Relaxed structures from a DFT study of interstitial H near the interface of HfO2/SiO2 on Si0.5Ge0.5(001) strained to Si

They can include metastable forms and reference structures, such as a clean host or a free molecule. Learned potentials proposed many of the starting structures, and made any amorphous part.

A periodic cell (Ge40H5Hf33O130Si82, charge -1), relaxed in HSE06:
290
Lattice="10.8885 0 0 0 10.8885 0 1.0953 -0.3708 38.3968" pbc="T T T"
O 2.821 2.76 0
O 8.284 8.143 0.044
Si 9.437 9.282 0.143
Si 4.007 3.868 0.17
Si 1.942 7.074 0.247
Si 3.997 9.457 0.222
Si 1.577 1.747 0.279
Si 7.188 6.987 0.347
Si 7.453 1.823 0.443
Si 9.077 3.629 0.444
Si 0.172 8.121 1.44
Si 2.806 0.107 1.499
Si 5.613 2.764 1.549
Ge 5.566 8.243 1.517
Si 8.448 0.056 1.564
Si 2.998 5.505 1.569
Ge 10.929 2.812 1.665
Si 8.276 5.43 1.68
Si 4.218 1.4 2.91
Si 9.726 6.81 2.932
Ge 1.503 9.536 2.882
Ge 6.976 9.625 2.927
Ge 1.516 4.22 2.964
Ge 4.284 6.86 3.021
Ge 9.717 1.336 3.1
Ge 6.892 4.113 3.062
Si 5.546 0.045 4.333
Si 2.875 2.768 4.29
Si 2.887 8.245 4.345
Si 8.343 8.195 4.274
Ge 0.219 -0.029 4.448
Si 8.322 2.755 4.405
Si 0.134 5.511 4.395
Ge 5.596 5.509 4.494
Ge 6.937 1.381 5.746
Ge 1.531 6.87 5.744
Ge 1.572 1.443 5.79
Ge 4.144 4.113 5.787
Si 9.683 4.122 5.77
Ge 7.022 6.919 5.808
Ge 9.625 9.524 5.775
Si 4.231 9.579 5.759
Si 8.307 0.048 7.158
Si 2.911 0.05 7.166
Ge 5.573 2.762 7.168
Si 11.014 2.764 7.171
Si 2.859 5.529 7.18
Si 8.357 5.49 7.155
Si 5.568 8.236 7.182
Ge 11.026 8.185 7.193
Si 9.649 1.396 8.542
Ge 6.96 4.169 8.55
Ge 4.22 1.406 8.612
Ge 1.511 4.147 8.558
Ge 9.648 6.83 8.625
Si 4.223 6.85 8.566
Ge 1.519 9.596 8.566
Ge 6.973 9.581 8.58
Si 10.952 0.008 9.93
Si 8.299 2.763 9.912
Si 2.885 8.215 9.945
Ge 5.625 0.071 10.03
Si 2.905 2.842 9.97
Si 5.566 5.495 9.955
Ge 11.031 5.471 10.042
Si 8.312 8.221 10.01
Ge 1.492 1.401 11.197
Ge 6.988 1.499 11.439
Ge 9.583 4.09 11.389
Si 4.266 4.168 11.401
Ge 1.506 6.921 11.408
Ge 6.909 6.854 11.376
Ge 4.251 9.53 11.383
Si 9.611 9.598 11.408
Si 2.88 0.121 12.596
Ge 10.994 2.642 12.69
Si 2.932 5.565 12.738
Si 8.192 -0.022 12.807
Si 8.259 5.498 12.786
Si 10.961 8.249 12.81
Si 5.574 2.818 12.866
Ge 5.659 8.261 12.904
Ge 1.586 4.071 13.928
Ge 1.58 9.649 14.006
Si 4.223 1.312 14.11
Ge 9.657 1.237 14.176
Si 9.643 6.804 14.164
Ge 6.946 4.19 14.322
Ge 4.136 6.914 14.298
Ge 7.163 9.449 14.465
Si 10.916 5.169 15.248
Si 2.628 2.505 15.319
Si 8.698 2.956 15.433
Si 5.109 10.423 15.381
Si 0.497 0.221 15.482
Si 3.264 8.843 15.46
Si 5.75 5.861 15.626
O 9.929 3.966 15.833
O 1.491 1.463 15.862
O 6.734 7.125 16.009
Si 8.366 7.039 16.123
H 0.711 5.815 16.393
H 8.494 5.634 16.603
O 3.112 3.277 16.678
H 5.261 0.03 16.785
O 8.186 2.237 16.813
O 11.223 10.32 16.923
O 2.508 8.728 16.955
O 5.168 5.389 17.074
O 8.941 7.909 17.4
Si 1.324 9.406 17.838
Si 2.68 3.33 18.228
Si 7.944 2.721 18.324
O 6.557 3.55 18.314
O 1.169 3.922 18.407
Si 5.376 4.634 18.462
O 10.255 5.898 18.466
Si 9.914 7.464 18.611
O 11.291 8.292 18.566
O 9.319 3.466 18.8
O 2.766 1.853 18.856
O 3.897 4.152 18.942
Si 10.629 4.428 19.008
O 2.016 10.25 19.04
O 7.59 1.487 19.291
O 5.964 5.577 19.651
Si 2.143 0.757 19.835
O 9.134 7.715 20.042
O 0.655 1.301 20.235
O 6.776 10.064 20.322
Si 7.635 0.543 20.58
O 10.825 4.59 20.599
O 9.225 0.247 20.812
Si 6.43 5.178 21.146
O 3.013 0.6 21.188
Si 10.491 1.03 21.4
O 7.88 4.538 21.431
Si 9.268 7.968 21.625
Hf 6.073 8.781 21.616
O 5.332 4.152 21.792
O 6.429 6.643 21.864
O 7.152 1.207 21.967
O 3.304 5.764 22.017
O 10.385 8.961 22.048
Hf 9.768 4.44 22.174
O 4.228 8.227 22.239
O 10.093 2.388 22.272
O 7.901 8.523 22.41
O 2.892 3.157 22.513
Si 3.936 4.37 22.536
O 9.399 6.554 22.466
O 1.625 7.723 22.489
O 11.181 0.29 22.67
Si 3.079 7.195 22.715
O 5.512 10.233 22.907
Hf 3.178 1.047 23.094
O 11.325 4.799 23.505
Hf 0.781 9.248 23.494
O 2.685 9.967 23.622
Hf 7.623 6.613 23.68
Hf 6.64 0.844 23.846
O 4.94 1.917 23.896
O 1.652 1.829 24.088
O 3.892 4.593 24.195
O 6.516 4.989 24.178
Hf 10.501 1.545 24.291
O 8.901 4.851 24.313
O 8.465 1.972 24.357
O 3.402 7.207 24.389
O 5.935 7.589 24.413
Hf 1.896 3.835 24.527
Hf 4.517 9.187 24.459
O 11.522 7.83 25.009
Hf 10.473 6.037 25.065
O 8.775 7.436 25.131
O 10.7 10.609 25.072
O 6.276 10.154 25.23
Hf 5.09 5.907 25.339
O 3.767 0.333 25.426
Hf 7.551 3.596 25.365
O 11.054 3.06 25.607
O 1.422 5.486 25.803
O 6.618 1.673 25.86
Hf 4.582 2.181 26.036
O 2.766 3.012 26.246
O 5.634 4.001 26.289
Hf 2.21 7.317 26.354
O 3.759 8.774 26.362
O 6.747 6.265 26.677
O 3.802 6.023 26.854
O 9.838 5.999 26.947
O 8.661 9.766 26.859
Hf 6.882 -0.24 27.087
Hf 8.35 7.577 27.123
Hf 10.579 10.425 27.129
O 1.507 0.77 27.198
O 1.334 9.121 27.215
Hf 3.073 10.47 27.249
O 8.035 3.752 27.26
O 9.976 1.451 27.385
Hf 0.987 2.708 27.502
O 4.741 0.911 27.693
O 6.548 8.833 27.897
Hf 6.559 4.917 28.242
O 1.996 6.905 28.411
O 10.025 7.936 28.359
O 7.308 1.14 28.521
O 10.435 3.911 28.54
Hf 8.923 2.496 28.721
O 2.284 3.789 28.663
O 4.95 3.695 28.826
Hf 3.43 5.467 28.837
O 8.075 6.172 28.886
Hf 10.007 5.855 29.082
O 5.266 6.404 29.187
O 2.821 9.718 29.217
O 10.669 10.328 29.207
Hf 0.881 8.509 29.316
Hf 5.639 1.884 29.538
O 0.964 1.866 29.693
O 7.342 3.46 29.748
Hf 5.808 8.342 29.723
O 5.452 10.496 29.993
O 3.772 1.513 30.233
O 11.113 6.933 30.447
Hf 2.396 2.972 30.54
O 9.315 1.872 30.609
O 2.936 5.109 30.716
O 7.42 8.22 30.702
Hf 10.934 0.484 30.92
Hf 3.656 10.376 30.862
O 9.581 4.652 31.079
O 4.455 8.489 31.229
O 0.937 9.357 31.222
O 5.889 2.503 31.58
Hf 7.968 3.241 31.737
O 1.985 0.847 31.931
O 1.098 3.687 31.993
Si 10.619 4.495 32.295
Si 7.753 8.403 32.269
O 3.54 3.385 32.397
O 7.109 4.924 32.412
O 9.209 7.835 32.522
Hf 11.198 7.863 32.479
O 9.916 0.095 32.611
O 2.434 7.216 32.59
O 7.507 9.945 32.653
Si 4.863 2.602 32.847
Hf 2.551 5.189 32.793
O 11.277 5.808 32.946
O 7.845 1.698 32.954
O 3.253 9.842 33.03
O 6.543 7.588 33.078
O 4.288 1.119 33.206
Si 8.447 0.244 33.258
Si 2.78 0.475 33.323
O 4.766 5.954 33.271
Hf 4.094 7.954 33.292
O 9.802 3.581 33.392
Si 6.414 5.939 33.421
O 5.454 3.32 34.182
O 11.207 8.724 34.262
O 1.945 0.781 34.629
O 2.475 5.217 34.748
O 7.216 5.846 34.832
O 8.288 0.07 34.878
Si 10.009 3.431 35.058
O 3.453 7.625 35.142
O 11.531 2.876 35.398
O 3.503 2.532 35.645
O 8.807 2.508 35.57
O 9.662 4.913 35.578
O 9.288 7.462 35.567
Si 5.127 2.795 35.71
Si 10.778 8.146 35.698
O 6.212 1.569 35.822
Si 1.976 1.946 35.767
Si 8.517 6.058 35.795
Si 2.473 6.468 35.769
Si 7.823 1.248 35.881
O 11.855 6.994 36.039
O 10.828 9.218 36.941
O 5.453 3.788 36.957
O 1.888 1.239 37.214
O 2.881 5.902 37.231
O 7.902 5.971 37.287
O 8.138 0.803 37.384
H 5.684 9.636 37.369
H 10.626 3.662 37.496
O 3.963 7.976 38.205

A periodic cell (Ge40H5Hf33O130Si82, charge -1), relaxed in HSE06:
290
Lattice="10.8885 0 0 0 10.8885 0 1.0953 -0.3708 38.3968" pbc="T T T"
O 2.849 2.734 0.005
O 8.315 8.117 0.052
Si 9.463 9.262 0.146
Si 4.032 3.847 0.17
Si 1.971 7.055 0.246
Si 4.034 9.434 0.235
Si 1.602 1.726 0.281
Si 7.479 1.8 0.444
Si 7.213 6.966 0.352
Si 9.108 3.605 0.451
Si 0.203 8.102 1.443
Si 2.836 0.086 1.505
Ge 5.6 8.22 1.536
Si 8.476 0.034 1.572
Si 5.642 2.743 1.552
Si 3.024 5.483 1.573
Ge 0.072 2.789 1.677
Si 8.308 5.408 1.683
Si 4.252 1.376 2.918
Si 9.761 6.786 2.938
Ge 1.54 9.511 2.889
Ge 7.015 9.599 2.946
Ge 1.55 4.195 2.977
Ge 4.317 6.83 3.032
Ge 9.751 1.309 3.111
Ge 6.927 4.087 3.066
Si 5.583 0.023 4.346
Si 2.915 2.744 4.304
Si 8.386 8.167 4.293
Si 8.358 2.732 4.415
Si 0.169 5.489 4.408
Si 2.923 8.22 4.356
Ge 5.635 5.478 4.503
Ge 0.259 10.833 4.457
Ge 1.615 1.411 5.804
Ge 6.977 1.359 5.76
Ge 4.188 4.085 5.804
Si 9.72 4.097 5.785
Ge 1.57 6.846 5.76
Ge 7.066 6.88 5.824
Ge 9.674 9.497 5.793
Si 4.272 9.551 5.773
Si 2.958 0.023 7.188
Si 8.355 0.028 7.167
Ge 5.615 2.731 7.192
Si 11.056 2.737 7.179
Si 2.906 5.506 7.194
Si 8.4 5.457 7.188
Si 5.612 8.201 7.188
Ge 11.076 8.163 7.219
Ge 4.269 1.373 8.645
Si 9.698 1.369 8.559
Ge 1.56 4.113 8.56
Ge 6.999 4.129 8.589
Si 4.271 6.826 8.585
Ge 7.024 9.547 8.574
Ge 1.577 9.568 8.6
Ge 9.702 6.803 8.652
Si 8.351 2.72 9.948
Ge 5.679 0.009 10.043
Si 11.009 -0.006 9.954
Si 2.945 2.818 9.988
Si 5.598 5.466 9.985
Si 2.949 8.189 9.984
Si 8.358 8.209 10.022
Ge 11.104 5.444 10.052
Ge 1.546 1.38 11.236
Si 4.277 4.149 11.432
Ge 9.646 4.074 11.392
Ge 6.959 6.841 11.378
Ge 1.597 6.865 11.436
Ge 4.321 9.495 11.444
Si 9.691 9.556 11.427
Ge 7.033 1.424 11.463
Si 2.935 0.095 12.636
Ge 11.05 2.646 12.717
Si 5.607 2.771 12.832
Si 8.319 5.494 12.762
Si 3.035 5.584 12.841
Si 11.042 8.198 12.805
Si 8.352 -0.003 12.86
Ge 5.643 8.111 12.974
Ge 1.577 4.115 13.972
Ge 1.664 9.577 14.026
Si 4.25 1.336 14.139
Ge 6.986 4.152 14.211
Si 9.66 6.831 14.17
Ge 9.752 1.272 14.268
Ge 7.051 9.587 14.397
Ge 4.378 6.687 14.546
Si 2.638 2.54 15.346
Si 10.892 5.218 15.313
Si 8.681 3.003 15.439
Si 0.586 0.176 15.482
Si 3.33 8.701 15.483
Si 5.057 10.432 15.46
Si 8.243 7.952 15.751
O 1.572 1.415 15.871
O 9.847 4.073 15.908
Si 6.291 5.611 15.997
O 6.853 7.162 16.038
H 0.739 5.863 16.423
O 3.059 3.31 16.721
O 8.035 2.313 16.778
H 7.458 5.037 16.8
H 5.308 0.024 16.852
O 11.261 10.28 16.912
O 2.544 8.68 16.974
O 5.126 5.371 17.143
O 8.974 8.105 17.236
Si 1.347 9.356 17.835
Si 2.55 3.369 18.249
Si 7.801 2.723 18.314
O 10.051 5.926 18.313
O 1.02 3.947 18.355
O 6.33 3.391 18.467
Si 5.252 4.595 18.534
Si 9.835 7.519 18.48
O 11.281 8.237 18.518
O 9.16 3.507 18.786
O 2.636 1.884 18.862
Si 10.467 4.484 18.924
O 3.735 4.208 19
O 2.014 10.223 19.036
O 7.606 1.406 19.219
O 5.902 5.543 19.684
Si 2.069 0.742 19.823
O 9.072 7.767 19.933
O 11.442 1.22 20.2
O 6.689 10.057 20.293
O 10.701 4.692 20.507
Si 7.559 0.531 20.552
O 9.129 0.211 20.867
O 2.934 0.615 21.181
Si 6.385 5.152 21.17
Si 10.413 1.004 21.393
O 7.831 4.515 21.46
Si 9.231 7.975 21.53
Hf 6.027 8.768 21.596
O 5.294 4.121 21.817
O 7.045 1.235 21.91
O 6.383 6.631 21.865
O 3.282 5.757 22.013
O 10.379 8.932 21.969
Hf 9.74 4.451 22.134
O 10.07 2.395 22.233
O 4.184 8.227 22.233
O 7.875 8.529 22.344
O 9.345 6.559 22.379
O 2.838 3.16 22.52
Si 3.897 4.361 22.544
O 1.588 7.7 22.488
O 11.106 0.275 22.669
Si 3.047 7.185 22.71
O 5.475 10.228 22.887
Hf 3.128 1.04 23.088
O 11.296 4.804 23.478
Hf 0.731 9.232 23.462
Hf 7.606 6.619 23.643
O 2.632 9.959 23.606
Hf 6.595 0.856 23.805
O 4.892 1.918 23.88
O 1.603 1.82 24.076
O 3.857 4.589 24.199
O 6.492 5 24.167
Hf 10.458 1.541 24.276
O 8.424 1.977 24.313
O 8.876 4.866 24.282
O 3.377 7.203 24.382
O 5.912 7.598 24.392
Hf 4.485 9.187 24.439
Hf 1.856 3.831 24.512
O 11.489 7.828 24.995
Hf 10.447 6.033 25.053
O 8.753 7.439 25.105
O 10.661 10.609 25.063
O 6.24 10.166 25.206
Hf 7.523 3.602 25.341
Hf 5.068 5.916 25.325
O 3.728 0.333 25.405
O 11.015 3.065 25.593
O 6.588 1.683 25.829
O 1.395 5.485 25.789
Hf 4.553 2.186 26.016
O 2.731 3.006 26.231
O 5.609 4.006 26.276
Hf 2.184 7.317 26.338
O 3.734 8.775 26.346
O 6.721 6.272 26.666
O 3.778 6.026 26.842
O 8.633 9.765 26.841
O 9.808 5.998 26.932
Hf 6.853 -0.238 27.06
Hf 8.327 7.579 27.101
Hf 10.553 10.422 27.114
O 1.479 0.769 27.189
O 8.01 3.752 27.238
O 1.309 9.12 27.201
Hf 3.048 10.471 27.231
O 9.951 1.449 27.371
Hf 0.962 2.707 27.488
O 4.717 0.911 27.671
O 6.522 8.837 27.881
Hf 6.535 4.917 28.226
O 10.002 7.936 28.342
O 1.968 6.902 28.396
O 7.281 1.144 28.495
O 10.409 3.912 28.527
O 2.26 3.79 28.65
Hf 8.897 2.496 28.703
O 4.929 3.693 28.814
Hf 3.407 5.469 28.823
O 8.052 6.172 28.874
Hf 9.983 5.858 29.068
O 5.244 6.405 29.174
O 2.801 9.715 29.201
O 10.648 10.326 29.197
Hf 0.859 8.509 29.302
Hf 5.618 1.881 29.523
O 0.948 1.868 29.686
O 7.323 3.461 29.735
Hf 5.794 8.342 29.71
O 5.432 10.495 29.978
O 3.753 1.51 30.22
O 11.089 6.935 30.435
Hf 2.383 2.973 30.527
O 9.292 1.866 30.591
O 2.92 5.108 30.705
O 7.406 8.222 30.694
Hf 3.635 10.37 30.848
Hf 10.919 0.483 30.907
O 9.57 4.643 31.079
O 4.444 8.487 31.218
O 0.928 9.355 31.21
O 5.879 2.494 31.569
Hf 7.955 3.236 31.723
O 1.973 0.843 31.925
O 1.092 3.683 31.987
Si 10.611 4.489 32.292
Si 7.743 8.406 32.26
O 3.537 3.386 32.386
O 7.104 4.918 32.413
O 9.201 7.842 32.514
Hf 11.19 7.861 32.469
O 9.907 0.095 32.601
O 2.428 7.211 32.582
O 7.497 9.948 32.646
Si 4.856 2.597 32.839
Hf 2.544 5.185 32.785
O 11.27 5.806 32.937
O 7.841 1.701 32.952
O 3.243 9.838 33.02
O 6.54 7.586 33.074
O 4.277 1.116 33.199
Si 8.44 0.245 33.251
Si 2.77 0.47 33.314
O 4.766 5.952 33.269
Hf 4.089 7.951 33.281
O 9.808 3.574 33.398
Si 6.413 5.938 33.42
O 5.453 3.307 34.177
O 11.208 8.711 34.259
O 1.947 0.775 34.629
O 2.475 5.211 34.742
O 7.22 5.845 34.831
O 8.291 0.065 34.871
Si 10.017 3.423 35.06
O 3.453 7.621 35.135
O 11.539 2.868 35.407
O 8.818 2.498 35.576
O 9.666 4.904 35.584
O 9.293 7.453 35.572
O 3.51 2.522 35.651
Si 5.134 2.784 35.707
Si 10.785 8.134 35.698
O 6.222 1.56 35.825
Si 1.984 1.936 35.771
Si 8.521 6.05 35.796
Si 2.48 6.46 35.764
Si 7.833 1.238 35.883
O 11.862 6.983 36.043
O 10.841 9.204 36.944
O 5.466 3.774 36.957
O 1.905 1.226 37.219
O 2.899 5.895 37.225
O 7.911 5.961 37.293
O 8.154 0.787 37.384
H 5.729 9.611 37.385
H 10.66 3.638 37.505
O 4.003 7.952 38.214
